Relaxed structures from a DFT study of SiCl4 adsorbed on bare CoSi2(111), ending in a Si-Co-Si trilayer

They can include metastable forms and reference structures, such as a clean host or a free molecule. Learned potentials proposed many of the starting structures, and made any amorphous part.

A slab (Cl4Co27Si55), relaxed in r2SCAN+rVV10 with the first 27 atoms held:
86
Lattice="11.2586 0 0 -5.6293 9.7502 0 0 0 29" pbc="T T F"
Si 0 0 5
Si 3.753 0 5
Si 7.506 0 5
Si -1.876 3.25 5
Si 1.876 3.25 5
Si 5.629 3.25 5
Si -3.753 6.5 5
Si 0 6.5 5
Si 3.753 6.5 5
Co 0 2.167 5.766
Co 3.753 2.167 5.766
Co 7.506 2.167 5.766
Co -1.876 5.417 5.766
Co 1.876 5.417 5.766
Co 5.629 5.417 5.766
Co -3.753 8.667 5.766
Co 0 8.667 5.766
Co 3.753 8.667 5.766
Si 1.876 1.083 6.532
Si 5.629 1.083 6.532
Si 9.382 1.083 6.532
Si 0 4.333 6.532
Si 3.753 4.333 6.532
Si 7.506 4.333 6.532
Si -1.876 7.583 6.532
Si 1.876 7.583 6.532
Si 5.629 7.583 6.532
Si 0.002 2.165 8.041
Si 3.758 2.166 8.044
Si 7.514 2.165 8.041
Si -1.871 5.409 8.041
Si 1.881 5.413 8.041
Si 5.635 5.413 8.041
Si -3.75 8.662 8.044
Si 0.007 8.662 8.044
Si 3.758 8.664 8.041
Co 1.878 1.082 8.842
Co 5.637 1.082 8.842
Co 9.387 1.08 8.845
Co 0.005 4.329 8.845
Co 3.758 4.332 8.844
Co 7.512 4.33 8.845
Co -1.871 7.576 8.842
Co 1.883 7.579 8.844
Co 5.633 7.58 8.845
Si -1.872 3.247 9.64
Si 1.881 3.248 9.635
Si 5.634 3.249 9.635
Si -3.749 6.496 9.635
Si 0.006 6.495 9.635
Si 3.758 6.497 9.64
Si -5.626 9.746 9.635
Si -1.872 9.747 9.616
Si 1.882 9.746 9.635
Si 1.884 1.079 11.138
Si 5.644 1.079 11.139
Si 9.393 1.077 11.14
Si 0.01 4.326 11.14
Si 3.764 4.329 11.139
Si 7.517 4.327 11.14
Si -1.866 7.573 11.139
Si 1.889 7.576 11.139
Si 5.638 7.576 11.139
Co -1.867 3.244 11.936
Co 1.885 3.245 11.931
Co 5.639 3.245 11.93
Co -3.744 6.494 11.931
Co 0.01 6.494 11.93
Co 3.762 6.495 11.937
Co -5.621 9.745 11.931
Co -1.867 9.745 11.903
Co 1.886 9.745 11.93
Si 0.007 2.163 12.593
Si 3.76 2.161 12.574
Si 7.512 2.163 12.591
Si -1.87 5.413 12.592
Si 1.883 5.413 12.593
Si 5.636 5.413 12.593
Si -3.745 8.664 12.575
Si 0.005 8.664 12.574
Si 3.759 8.663 12.593
Cl 2.122 0.937 15.897
Cl 5.429 0.975 15.88
Cl -1.822 7.842 15.883
Si 3.79 0 16.559
Cl -1.827 9.747 18.58

A slab (Cl4Co27Si55), relaxed in r2SCAN+rVV10 with the first 27 atoms held:
86
Lattice="11.2586 0 0 -5.6293 9.7502 0 0 0 29" pbc="T T F"
Si 0 0 5
Si 3.753 0 5
Si 7.506 0 5
Si -1.876 3.25 5
Si 1.876 3.25 5
Si 5.629 3.25 5
Si -3.753 6.5 5
Si 0 6.5 5
Si 3.753 6.5 5
Co 0 2.167 5.766
Co 3.753 2.167 5.766
Co 7.506 2.167 5.766
Co -1.876 5.417 5.766
Co 1.876 5.417 5.766
Co 5.629 5.417 5.766
Co -3.753 8.667 5.766
Co 0 8.667 5.766
Co 3.753 8.667 5.766
Si 1.876 1.083 6.532
Si 5.629 1.083 6.532
Si 9.382 1.083 6.532
Si 0 4.333 6.532
Si 3.753 4.333 6.532
Si 7.506 4.333 6.532
Si -1.876 7.583 6.532
Si 1.876 7.583 6.532
Si 5.629 7.583 6.532
Si 0.006 2.163 8.04
Si 3.757 2.159 8.042
Si 7.512 2.159 8.042
Si -1.867 5.414 8.042
Si 1.878 5.414 8.042
Si 5.635 5.413 8.046
Si -3.745 8.666 8.042
Si 0.005 8.663 8.039
Si 3.756 8.666 8.042
Co 1.881 1.08 8.846
Co 5.634 1.077 8.843
Co 9.388 1.081 8.846
Co 0.005 4.329 8.846
Co 3.755 4.328 8.842
Co 7.514 4.328 8.842
Co -1.868 7.582 8.843
Co 1.879 7.582 8.843
Co 5.634 7.584 8.842
Si 0.005 -0.001 9.641
Si -1.869 3.246 9.641
Si 1.879 3.245 9.641
Si 5.634 3.245 9.622
Si -3.747 6.498 9.622
Si 0.005 6.496 9.639
Si 3.756 6.498 9.622
Si -1.872 9.747 9.639
Si 1.882 9.748 9.639
Si 1.886 1.078 11.141
Si 5.64 1.073 11.138
Si 9.394 1.077 11.141
Si 0.011 4.326 11.141
Si 3.759 4.324 11.138
Si 7.521 4.324 11.139
Si -1.862 7.579 11.138
Si 1.884 7.579 11.138
Si 5.64 7.583 11.138
Co -1.867 3.244 11.939
Co 1.886 3.244 11.939
Co 5.639 3.242 11.912
Co -3.741 6.496 11.911
Co 0.009 6.495 11.936
Co 3.76 6.496 11.911
Co -5.62 9.745 11.939
Co -1.867 9.744 11.936
Co 1.885 9.744 11.936
Si 0.006 2.163 12.599
Si 3.761 2.163 12.588
Si 7.51 2.163 12.588
Si -1.871 5.414 12.588
Si 1.884 5.414 12.588
Si 5.636 5.413 12.552
Si -3.746 8.661 12.588
Si 0.006 8.663 12.596
Si 3.759 8.661 12.588
Cl 3.991 4.463 15.928
Cl 7.296 4.459 15.928
Cl 5.646 7.324 15.927
Si 5.645 5.416 16.603
Cl 5.644 5.416 18.624

A slab (Cl4Co27Si55), relaxed in r2SCAN+rVV10 with the first 27 atoms held:
86
Lattice="11.2586 0 0 -5.6293 9.7502 0 0 0 29" pbc="T T F"
Si 0 0 5
Si 3.753 0 5
Si 7.506 0 5
Si -1.876 3.25 5
Si 1.876 3.25 5
Si 5.629 3.25 5
Si -3.753 6.5 5
Si 0 6.5 5
Si 3.753 6.5 5
Co 0 2.167 5.766
Co 3.753 2.167 5.766
Co 7.506 2.167 5.766
Co -1.876 5.417 5.766
Co 1.876 5.417 5.766
Co 5.629 5.417 5.766
Co -3.753 8.667 5.766
Co 0 8.667 5.766
Co 3.753 8.667 5.766
Si 1.876 1.083 6.532
Si 5.629 1.083 6.532
Si 9.382 1.083 6.532
Si 0 4.333 6.532
Si 3.753 4.333 6.532
Si 7.506 4.333 6.532
Si -1.876 7.583 6.532
Si 1.876 7.583 6.532
Si 5.629 7.583 6.532
Si -0.018 2.185 8.048
Si 3.768 2.162 8.035
Si 7.509 2.164 8.029
Si -1.874 5.412 8.024
Si 1.867 5.422 8.041
Si 5.64 5.405 8.035
Si -3.745 8.662 8.039
Si 0.005 8.666 8.024
Si 3.728 8.673 8.048
Co 1.876 1.09 8.815
Co 5.651 1.069 8.848
Co 3.755 4.332 8.826
Co 7.529 4.322 8.848
Co -1.853 7.57 8.84
Co 5.622 7.58 8.815
Co 9.367 1.091 8.88
Co -0.015 4.354 8.893
Co 1.851 7.585 8.893
Si 3.754 0.001 9.591
Si 5.634 3.247 9.611
Si 1.878 3.253 9.626
Si 3.751 6.496 9.626
Si 7.505 6.498 9.591
Si -5.624 9.746 9.612
Si -1.872 3.246 9.698
Si -0.007 6.503 9.698
Si 1.882 9.747 9.698
Si 1.895 1.082 11.094
Si 5.619 1.084 11.119
Si 3.769 4.323 11.105
Si 7.499 4.341 11.119
Si -1.911 7.603 11.1
Si 5.639 7.567 11.094
Si 9.394 1.075 11.168
Si -0.014 4.362 11.181
Si 1.845 7.58 11.181
Co 3.752 0.005 11.884
Co 1.871 3.264 11.924
Co 5.625 3.252 11.917
Co 3.738 6.497 11.924
Co 7.5 6.497 11.884
Co -5.611 9.739 11.91
Co -1.859 3.226 12.066
Co 1.905 9.745 12.066
Co -0.031 6.517 12.203
Si 7.446 2.2 12.458
Si 0.098 2.097 12.551
Si 3.736 2.169 12.584
Si 1.939 5.38 12.561
Si 5.619 5.429 12.584
Si -1.968 5.459 12.58
Si 3.861 8.616 12.551
Si -3.747 8.663 12.566
Si -0.082 8.723 12.579
Cl -1.95 4.025 14.3
Si -0.184 6.6 14.312
Cl 1.169 9.424 14.3
Cl -1.625 7.436 15.507
Cl 1.116 5.837 15.7

A slab (Cl4Co27Si55), relaxed in rev-vdW-DF2 with the first 27 atoms held:
86
Lattice="11.3464 0 0 -5.6732 9.8263 0 0 0 29.2262" pbc="T T F"
Si 0 0 5.039
Si 3.782 0 5.039
Si 7.564 0 5.039
Si -1.891 3.275 5.039
Si 1.891 3.275 5.039
Si 5.673 3.275 5.039
Si -3.782 6.551 5.039
Si 0 6.551 5.039
Si 3.782 6.551 5.039
Co 0 2.184 5.811
Co 3.782 2.184 5.811
Co 7.565 2.184 5.811
Co -1.891 5.459 5.811
Co 1.891 5.459 5.811
Co 5.673 5.459 5.811
Co -3.782 8.735 5.811
Co 0 8.735 5.811
Co 3.782 8.735 5.811
Si 1.891 1.091 6.583
Si 5.673 1.091 6.583
Si 9.455 1.091 6.583
Si 0 4.367 6.583
Si 3.782 4.367 6.583
Si 7.564 4.367 6.583
Si -1.891 7.642 6.583
Si 1.891 7.642 6.583
Si 5.673 7.642 6.583
Si 0.001 2.182 8.102
Si 3.786 2.183 8.105
Si 7.571 2.183 8.102
Si -1.887 5.453 8.102
Si 1.895 5.456 8.102
Si 5.677 5.456 8.102
Si -3.78 8.73 8.105
Si 0.005 8.731 8.105
Si 3.786 8.732 8.102
Co 1.892 1.091 8.914
Co 5.68 1.091 8.914
Co 9.459 1.089 8.917
Co 0.003 4.364 8.917
Co 3.786 4.366 8.917
Co 7.569 4.364 8.917
Co -1.887 7.636 8.914
Co 1.896 7.639 8.917
Co 5.676 7.639 8.917
Si -1.887 3.272 9.729
Si 1.895 3.274 9.725
Si 5.677 3.274 9.726
Si -3.779 6.547 9.725
Si 0.005 6.547 9.726
Si 3.786 6.548 9.73
Si -5.671 9.823 9.725
Si -1.887 9.823 9.708
Si 1.896 9.823 9.726
Si 1.896 1.088 11.23
Si 5.685 1.088 11.231
Si 9.464 1.087 11.233
Si 0.008 4.361 11.233
Si 3.791 4.364 11.232
Si 7.573 4.361 11.233
Si -1.883 7.633 11.231
Si 1.901 7.636 11.233
Si 5.68 7.636 11.232
Co -1.884 3.27 12.042
Co 1.898 3.271 12.038
Co 5.681 3.271 12.038
Co -3.776 6.545 12.038
Co 0.007 6.545 12.038
Co 3.789 6.546 12.044
Co -5.667 9.821 12.037
Co -1.884 9.821 12.012
Co 1.899 9.821 12.038
Si 0.004 2.18 12.731
Si 3.786 2.179 12.716
Si 7.568 2.18 12.732
Si -1.887 5.456 12.731
Si 1.895 5.456 12.733
Si 5.677 5.456 12.733
Si -3.777 8.732 12.715
Si 0.002 8.732 12.715
Si 3.786 8.731 12.733
Cl 2.109 0.949 16.012
Cl 5.437 0.95 16.017
Cl -1.899 7.893 16.013
Si -1.901 9.815 16.693
Cl -1.904 9.813 18.727

A slab (Cl4Co27Si55), relaxed in vdW-DF2 with the first 27 atoms held:
86
Lattice="11.6053 0 0 -5.8027 10.0505 0 0 0 29.8932" pbc="T T F"
Si 0 0 5.154
Si 3.869 0 5.154
Si 7.737 0 5.154
Si -1.934 3.35 5.154
Si 1.934 3.35 5.154
Si 5.802 3.35 5.154
Si -3.869 6.7 5.154
Si 0 6.7 5.154
Si 3.869 6.7 5.154
Co 0 2.234 5.944
Co 3.869 2.234 5.944
Co 7.737 2.234 5.944
Co -1.934 5.584 5.944
Co 1.934 5.584 5.944
Co 5.802 5.584 5.944
Co -3.869 8.934 5.944
Co 0 8.934 5.944
Co 3.869 8.934 5.944
Si 1.934 1.116 6.733
Si 5.802 1.116 6.733
Si 9.671 1.116 6.733
Si 0 4.466 6.733
Si 3.869 4.466 6.733
Si 7.737 4.466 6.733
Si -1.934 7.817 6.733
Si 1.934 7.817 6.733
Si 5.802 7.817 6.733
Si 0.003 2.231 8.28
Si 3.874 2.231 8.283
Si 7.745 2.231 8.28
Si -1.929 5.577 8.28
Si 1.939 5.58 8.281
Si 5.809 5.58 8.281
Si -3.864 8.929 8.283
Si 0.007 8.93 8.283
Si 3.874 8.931 8.281
Co 1.937 1.115 9.122
Co 5.811 1.115 9.122
Co 9.677 1.114 9.126
Co 0.005 4.463 9.126
Co 3.874 4.465 9.126
Co 7.743 4.463 9.126
Co -1.929 7.81 9.122
Co 1.941 7.813 9.126
Co 5.807 7.813 9.126
Si -1.929 3.347 9.972
Si 1.939 3.347 9.968
Si 5.808 3.348 9.968
Si -3.864 6.696 9.968
Si 0.006 6.696 9.967
Si 3.874 6.697 9.972
Si -5.798 10.047 9.968
Si -1.929 10.047 9.951
Si 1.941 10.047 9.967
Si 1.944 1.111 11.499
Si 5.818 1.111 11.499
Si 9.684 1.111 11.502
Si 0.011 4.458 11.502
Si 3.88 4.461 11.502
Si 7.75 4.459 11.502
Si -1.922 7.806 11.499
Si 1.948 7.809 11.501
Si 5.814 7.809 11.502
Co -1.924 3.343 12.329
Co 1.944 3.344 12.324
Co 5.815 3.345 12.325
Co -3.858 6.692 12.324
Co 0.011 6.692 12.323
Co 3.879 6.694 12.33
Co -5.794 10.045 12.324
Co -1.923 10.044 12.3
Co 1.947 10.045 12.323
Si 3.874 2.229 13.042
Si -3.862 8.93 13.041
Si 0.006 8.93 13.04
Si 0.007 2.229 13.059
Si 7.741 2.229 13.059
Si -1.929 5.581 13.059
Si 1.941 5.58 13.058
Si 5.807 5.58 13.059
Si 3.874 8.929 13.058
Cl 2.227 0.948 16.509
Cl 5.591 0.943 16.503
Cl -1.898 8.083 16.493
Si -1.894 10.022 17.188
Cl -1.89 10.013 19.244

A slab (Cl4Co27Si55), relaxed in rev-vdW-DF2 with the first 27 atoms held:
86
Lattice="11.3464 0 0 -5.6732 9.8263 0 0 0 29.2262" pbc="T T F"
Si 0 0 5.039
Si 3.782 0 5.039
Si 7.564 0 5.039
Si -1.891 3.275 5.039
Si 1.891 3.275 5.039
Si 5.673 3.275 5.039
Si -3.782 6.551 5.039
Si 0 6.551 5.039
Si 3.782 6.551 5.039
Co 0 2.184 5.811
Co 3.782 2.184 5.811
Co 7.565 2.184 5.811
Co -1.891 5.459 5.811
Co 1.891 5.459 5.811
Co 5.673 5.459 5.811
Co -3.782 8.735 5.811
Co 0 8.735 5.811
Co 3.782 8.735 5.811
Si 1.891 1.091 6.583
Si 5.673 1.091 6.583
Si 9.455 1.091 6.583
Si 0 4.367 6.583
Si 3.782 4.367 6.583
Si 7.564 4.367 6.583
Si -1.891 7.642 6.583
Si 1.891 7.642 6.583
Si 5.673 7.642 6.583
Si -0.018 2.203 8.11
Si 3.796 2.18 8.096
Si 7.569 2.181 8.091
Si 5.683 5.448 8.096
Si -1.888 5.454 8.086
Si 1.883 5.463 8.103
Si -3.775 8.73 8.1
Si 0.006 8.734 8.086
Si 3.756 8.74 8.11
Co 1.889 1.1 8.886
Co 5.695 1.078 8.92
Co 3.786 4.365 8.9
Co 7.587 4.354 8.92
Co -1.869 7.63 8.909
Co 5.665 7.639 8.886
Co 9.443 1.099 8.954
Co -0.013 4.389 8.968
Co 1.866 7.643 8.968
Si 3.784 0.003 9.675
Si 1.894 3.277 9.714
Si 5.679 3.272 9.697
Si 3.782 6.547 9.714
Si 7.562 6.548 9.675
Si -5.665 9.821 9.7
Si -1.885 3.271 9.783
Si -0.008 6.556 9.784
Si 1.897 9.823 9.783
Si 1.912 1.091 11.185
Si 5.667 1.094 11.21
Si 3.802 4.356 11.196
Si 7.558 4.371 11.209
Si 5.684 7.625 11.185
Si -1.929 7.664 11.186
Si 9.47 1.083 11.26
Si -0.012 4.401 11.278
Si 1.856 7.637 11.278
Co 3.782 0.007 11.988
Co 1.886 3.29 12.031
Co 5.669 3.277 12.026
Co 3.768 6.548 12.032
Co 7.557 6.546 11.988
Co -5.649 9.813 12.017
Co -1.869 3.25 12.159
Co 1.925 9.819 12.16
Co -0.033 6.57 12.315
Si 7.508 2.216 12.591
Si 0.098 2.112 12.682
Si 3.765 2.186 12.718
Si 1.956 5.421 12.693
Si -1.986 5.502 12.693
Si 5.662 5.472 12.718
Si -3.772 8.728 12.703
Si 3.894 8.685 12.682
Si -0.085 8.795 12.694
Cl -1.951 4.039 14.426
Si -0.19 6.656 14.44
Cl 1.197 9.495 14.426
Cl -1.647 7.499 15.641
Cl 1.128 5.894 15.841

A slab (Cl4Co27Si55), relaxed in vdW-DF2 with the first 27 atoms held:
86
Lattice="11.6053 0 0 -5.8027 10.0505 0 0 0 29.8932" pbc="T T F"
Si 0 0 5.154
Si 3.869 0 5.154
Si 7.737 0 5.154
Si -1.934 3.35 5.154
Si 1.934 3.35 5.154
Si 5.802 3.35 5.154
Si -3.869 6.7 5.154
Si 0 6.7 5.154
Si 3.869 6.7 5.154
Co 0 2.234 5.944
Co 3.869 2.234 5.944
Co 7.737 2.234 5.944
Co -1.934 5.584 5.944
Co 1.934 5.584 5.944
Co 5.802 5.584 5.944
Co -3.869 8.934 5.944
Co 0 8.934 5.944
Co 3.869 8.934 5.944
Si 1.934 1.116 6.733
Si 5.802 1.116 6.733
Si 9.671 1.116 6.733
Si 0 4.466 6.733
Si 3.869 4.466 6.733
Si 7.737 4.466 6.733
Si -1.934 7.817 6.733
Si 1.934 7.817 6.733
Si 5.802 7.817 6.733
Si 3.866 2.233 8.27
Si 7.747 2.236 8.275
Si 0 2.268 8.294
Si -1.929 5.587 8.272
Si 1.927 5.567 8.279
Si 5.818 5.574 8.284
Si -3.84 8.924 8.29
Si 0.011 8.943 8.265
Si 3.847 8.928 8.296
Co 1.933 1.118 9.103
Co 5.804 1.123 9.089
Co 9.679 1.127 9.127
Co 3.874 4.46 9.103
Co 7.765 4.46 9.134
Co -1.89 7.806 9.146
Co 5.807 7.817 9.097
Co -0.018 4.495 9.209
Co 1.905 7.788 9.151
Si 3.87 0.009 9.921
Si 7.735 0.001 9.911
Si 1.94 3.346 9.942
Si 5.812 3.353 9.934
Si -3.861 6.701 9.916
Si 3.88 6.695 9.933
Si -5.796 10.048 9.941
Si 9.675 3.337 10.029
Si -0.002 6.696 10.078
Si 5.801 1.142 11.43
Si 1.947 1.121 11.471
Si 9.682 1.121 11.499
Si 3.902 4.443 11.462
Si 7.748 4.461 11.494
Si 1.905 7.773 11.533
Si 5.831 7.804 11.47
Si -1.881 7.861 11.513
Si -0.032 4.519 11.61
Co 1.938 10.015 12.249
Co 3.883 0.034 12.281
Co 1.926 3.376 12.294
Co 5.819 3.363 12.302
Co -3.819 6.711 12.262
Co 3.886 6.692 12.285
Co 5.809 10.032 12.301
Co 9.65 3.304 12.421
Co 0.016 6.723 12.783
Si 7.626 2.122 12.991
Si 0.084 2.161 13.004
Si 3.863 2.256 13.049
Si 2.029 5.564 13.02
Si 5.812 5.605 13.023
Si -3.863 8.947 13.025
Si 3.887 8.917 12.994
Si -0.011 9.036 13.001
Si -1.983 5.647 13.093
Cl -2.242 4.194 14.779
Si 0.242 6.902 15.126
Cl 1.714 8.252 15.878
Cl -1.515 7.55 16.132
Cl 0.794 5.123 16.158
